Relaxed structures from a DFT study of an interstitial N2 molecule in amorphous In-Ga oxide (In:Ga = 1:2)

They can include metastable forms and reference structures, such as a clean host or a free molecule. Learned potentials proposed many of the starting structures, and made any amorphous part.

A periodic cell (Ga48In24N2O108), relaxed in r2SCAN:
182
Lattice="13.0972 0 0 0 13.0972 0 0 0 13.0972" pbc="T T T"
O 10.616 9.421 0.011
O 0.791 6.038 0.159
O 3.225 8.953 0.305
Ga 10.238 11.22 0.301
O 8.358 10.848 0.455
Ga 13.057 1.927 0.554
O 11.141 12.817 0.629
O 0.879 10.52 0.695
In 4.504 0.168 0.811
Ga 2.767 3.412 0.82
O 3.525 5.439 0.857
Ga 8.428 6.073 0.959
O 5.767 11.566 0.955
O 6.696 5.747 1.125
O 12.688 8.169 1.203
O 6.263 1.464 1.28
O 3.186 1.667 1.444
Ga 11.105 4.228 1.373
O 0.683 0.522 1.451
O 11.561 2.473 1.566
O 9.074 7.781 1.622
O 9.344 4.642 1.753
In 10.04 1.049 1.896
Ga 0.091 6.541 1.911
Ga 7.077 10.858 2.032
In 12.882 11.806 2.035
In 1.837 9.166 2.104
In 10.969 8.717 2.287
O 10.985 10.838 2.274
O 12.526 4.883 2.436
O 6.798 9.061 2.396
O 3.266 12.262 2.356
Ga 2.131 0.614 2.616
O 2.425 3.993 2.628
Ga 3.066 5.753 2.622
O 1.756 7.069 2.564
Ga 6.74 2.065 2.902
O 8.517 1.574 3.245
O 3.606 9.466 3.176
O 8.272 11.844 3.232
Ga 8.21 8.213 3.308
O 6.742 3.82 3.373
Ga 8.429 4.609 3.428
O 0.644 10.26 3.429
O 11.801 7.195 3.451
O 10.942 0.128 3.596
O 4.532 6.306 3.567
In 5.202 8.301 3.728
Ga 3.96 11.197 3.67
O 8.382 6.374 3.787
O 5.779 11.179 3.762
Ga 10.079 11.48 3.837
O 0.525 12.833 3.879
O 9.626 9.345 3.963
O 5.886 0.946 4.127
O 2.662 1.295 4.246
O 0.327 2.634 4.223
Ga 13.011 4.426 4.173
Ga 2.262 3.151 4.341
Ga 6.907 12.431 4.402
O 9.613 3.858 4.544
Ga 12.411 1.067 4.623
In 5.418 4.803 4.815
O 7.029 8.085 4.832
Ga 1.116 11.353 4.84
Ga 9.219 2.068 4.887
O 4.069 3.259 4.917
O 1.604 4.881 4.914
Ga 4.304 1.425 5.051
Ga 11.274 6.815 5.15
O 2.956 11.562 5.218
O 10.978 2.03 5.455
O 11.915 5.097 5.486
O 10.661 11.358 5.647
Ga 7.98 6.607 5.711
O 4.885 9.091 5.757
O 7.158 4.987 5.913
O 9.692 7.182 6.033
O 2.095 7.934 6.015
O 7.299 12.608 6.133
Ga 10.837 3.751 6.225
O 11.981 8.204 6.193
In 10.029 9.349 6.171
O 8.045 2.057 6.266
O 12.88 0.405 6.383
O 4.525 5.922 6.359
O 0.618 10.568 6.419
O 4.579 0.351 6.542
In 2.494 5.876 6.539
Ga 0.547 8.741 6.539
Ga 6.59 9.063 6.464
O 8.085 10.139 6.455
Ga 6.491 1.044 6.911
Ga 3.541 8.764 6.907
O 2.308 2.351 7.006
O 5.773 2.755 7
Ga 3.409 12.064 7.019
Ga 11.382 12.497 6.957
O 9.427 4.407 7.227
Ga 7.574 3.664 7.284
O 7.203 7.498 7.308
Ga 1.085 1.148 7.571
Ga 7.488 11.469 7.67
O 10.386 0.711 7.778
O 11.871 3.283 7.822
O 3.464 10.367 7.868
O 1.926 12.64 7.952
In 4.006 2.784 8.099
O 1.442 5.156 8.179
In 5.551 6.224 8.231
O 6.262 10.111 8.224
O 3.606 7.544 8.299
O 10.078 9.159 8.274
O 11.674 5.924 8.351
O 6.674 0.022 8.476
O 0.649 8.714 8.461
O 11.904 11.577 8.475
In 0.768 10.954 8.587
Ga 12.874 4.582 8.676
O 7.216 4.986 8.7
Ga 9.87 5.368 8.678
Ga 11.486 1.761 8.857
O 7.902 2.592 8.92
O 4.184 4.736 8.873
O 8.745 11.716 9.043
In 11.644 7.861 9.098
In 8.192 8.318 9.093
In 8.723 0.755 9.167
O 0.186 1.476 9.197
Ga 4.861 10.495 9.405
O 4.19 12.283 9.492
O 4.855 1.867 9.729
Ga 2.585 4.926 9.712
O 9.651 6.927 9.659
O 6.459 7.411 9.762
In 2.285 8.229 9.805
In 10.445 10.712 9.772
Ga 7.759 3.95 10.142
Ga 5.683 0.208 10.172
O 2.429 3.17 10.215
O 10.362 1.476 10.29
O 9.601 4.45 10.319
O 11.918 9.433 10.431
O 1.834 10.854 10.395
O 13.03 4.061 10.476
O 4.182 9.166 10.597
O 1.958 6.297 10.695
O 8.694 9.55 10.789
Ga 2.826 12.389 10.752
Ga 0.823 2.273 10.873
O 5.939 11.215 10.923
O 7.48 0.431 10.963
N 13.02 12.331 11.14
Ga 3.784 2.146 11.224
O 11.913 6.72 11.164
Ga 5.501 7.863 11.171
O 2.264 0.941 11.273
In 7.922 11.472 11.339
Ga 10.208 5.854 11.403
O 10.01 11.999 11.566
O 4.532 6.444 11.697
O 1.325 8.583 11.69
O 6.95 3.715 11.768
Ga 12.952 5.224 11.923
N 12.583 11.629 11.858
O 5.063 0.806 11.982
Ga 10.635 0.8 11.995
O 12.412 1.558 11.974
In 12.375 8.547 12.256
O 8.876 6.641 12.359
Ga 2.026 10.193 12.376
O 3.326 11.594 12.413
In 7.154 1.772 12.539
O 6.403 8.735 12.51
O 4.089 3.373 12.563
In 2.654 6.912 12.667
In 4.956 10.237 12.686
O 11.277 4.863 12.77
In 8.536 8.722 12.765
In 5.434 4.956 12.865
O 1.14 3.18 12.967
O 9.205 1.454 13.086

A periodic cell (Ga48In24N2O108), relaxed in HSE06:
182
Lattice="13.0972 0 0 0 13.0972 0 0 0 13.0972" pbc="T T T"
O 10.606 9.441 0.008
O 0.805 6.018 0.143
O 3.226 8.93 0.289
Ga 10.226 11.229 0.289
O 8.351 10.856 0.451
Ga 13.053 1.9 0.562
O 11.119 12.815 0.63
O 0.888 10.482 0.703
In 4.533 0.18 0.828
Ga 2.77 3.394 0.82
O 3.533 5.451 0.839
Ga 8.43 6.091 0.967
O 5.759 11.56 0.961
O 6.709 5.715 1.099
O 12.62 8.121 1.164
O 6.279 1.471 1.278
O 3.189 1.651 1.444
Ga 11.105 4.233 1.37
O 0.672 0.499 1.475
O 11.558 2.478 1.556
O 9.066 7.8 1.624
O 9.355 4.669 1.762
In 10.05 1.052 1.899
Ga 0.097 6.54 1.889
Ga 7.073 10.863 2.042
In 12.91 11.768 2.044
In 1.888 9.162 2.099
In 10.962 8.717 2.286
O 11.016 10.836 2.295
O 12.513 4.901 2.441
O 6.798 9.071 2.418
O 3.282 12.263 2.355
O 1.761 7.076 2.535
Ga 2.139 0.602 2.612
O 2.446 4.007 2.614
Ga 3.083 5.766 2.594
Ga 6.751 2.071 2.903
O 8.53 1.591 3.236
O 3.644 9.463 3.165
O 8.277 11.848 3.238
Ga 8.214 8.225 3.318
O 6.742 3.821 3.379
Ga 8.422 4.617 3.425
O 0.698 10.253 3.415
O 11.812 7.222 3.459
O 10.925 0.146 3.613
O 4.532 6.311 3.571
In 5.217 8.293 3.741
Ga 3.974 11.195 3.662
O 8.343 6.38 3.775
O 5.787 11.201 3.757
Ga 10.089 11.488 3.838
O 0.509 12.813 3.899
O 9.628 9.354 3.96
O 5.895 0.955 4.125
O 2.668 1.303 4.233
O 0.327 2.632 4.205
Ga 13.003 4.42 4.171
Ga 2.268 3.156 4.311
Ga 6.915 12.443 4.406
Ga 12.411 1.068 4.631
O 9.596 3.873 4.553
In 5.409 4.805 4.816
O 7.034 8.097 4.843
Ga 1.13 11.338 4.838
Ga 9.222 2.082 4.883
O 4.07 3.26 4.903
O 1.595 4.863 4.914
Ga 4.308 1.431 5.051
Ga 11.284 6.831 5.147
O 2.965 11.554 5.203
O 10.979 2.056 5.454
O 11.905 5.102 5.476
Ga 7.975 6.612 5.709
O 10.661 11.355 5.651
O 4.89 9.065 5.764
O 7.14 4.999 5.913
O 9.687 7.2 5.995
O 2.088 7.913 6.048
O 7.302 12.608 6.137
Ga 10.823 3.768 6.228
O 11.978 8.203 6.214
In 10.019 9.353 6.17
O 8.041 2.064 6.254
O 12.87 0.425 6.399
O 4.502 5.899 6.369
O 0.636 10.553 6.413
O 4.586 0.334 6.52
In 2.48 5.856 6.529
Ga 6.593 9.063 6.478
O 8.085 10.14 6.47
Ga 0.544 8.734 6.558
Ga 6.499 1.039 6.913
Ga 3.543 8.756 6.913
O 2.335 2.334 7.046
O 5.769 2.738 6.999
Ga 3.411 12.058 6.998
Ga 11.385 12.493 6.961
O 9.415 4.436 7.227
Ga 7.566 3.667 7.276
O 7.205 7.498 7.314
Ga 1.095 1.143 7.584
Ga 7.488 11.472 7.676
O 10.392 0.699 7.792
O 11.834 3.306 7.848
O 3.478 10.371 7.853
O 1.924 12.625 7.927
In 4.027 2.786 8.114
O 1.44 5.143 8.174
In 5.536 6.222 8.233
O 6.256 10.126 8.218
O 3.62 7.559 8.312
O 10.065 9.152 8.272
O 11.682 5.932 8.375
O 6.679 0.027 8.481
O 0.651 8.726 8.474
O 11.908 11.555 8.466
In 0.773 10.956 8.576
Ga 12.874 4.581 8.687
O 7.169 4.962 8.697
Ga 9.89 5.355 8.689
Ga 11.484 1.762 8.858
O 7.922 2.591 8.906
O 4.173 4.732 8.871
O 8.745 11.724 9.047
In 11.625 7.867 9.097
In 8.192 8.301 9.1
In 8.725 0.757 9.177
O 0.187 1.5 9.196
Ga 4.86 10.5 9.402
O 4.19 12.279 9.507
O 4.846 1.862 9.744
Ga 2.578 4.921 9.71
O 9.648 6.92 9.652
O 6.45 7.417 9.753
In 2.287 8.235 9.8
In 10.438 10.71 9.758
Ga 7.744 3.941 10.129
Ga 5.68 0.206 10.18
O 10.363 1.471 10.292
O 2.427 3.183 10.26
O 9.579 4.463 10.325
O 11.884 9.422 10.43
O 1.821 10.861 10.384
O 13.041 4.076 10.487
O 4.184 9.173 10.592
O 1.985 6.315 10.677
O 8.682 9.552 10.782
Ga 2.827 12.377 10.762
Ga 0.827 2.277 10.893
O 5.947 11.216 10.923
O 7.475 0.431 10.97
N 13 12.325 11.125
Ga 3.78 2.138 11.239
O 11.893 6.727 11.171
Ga 5.5 7.869 11.166
O 2.265 0.933 11.263
In 7.925 11.473 11.322
Ga 10.191 5.862 11.409
O 10.005 11.998 11.557
O 4.548 6.447 11.703
O 1.31 8.584 11.675
O 6.942 3.694 11.753
Ga 12.925 5.246 11.919
N 12.593 11.633 11.86
O 5.058 0.796 11.993
Ga 10.627 0.802 11.998
O 12.41 1.55 11.981
In 12.359 8.554 12.245
O 8.883 6.668 12.373
Ga 2.027 10.17 12.373
O 3.319 11.562 12.406
In 7.166 1.772 12.542
O 6.401 8.748 12.501
O 4.102 3.36 12.583
In 2.658 6.903 12.648
In 4.963 10.247 12.677
O 11.265 4.868 12.768
In 8.534 8.741 12.763
In 5.434 4.951 12.854
O 1.149 3.135 12.985
O 9.206 1.456 13.094
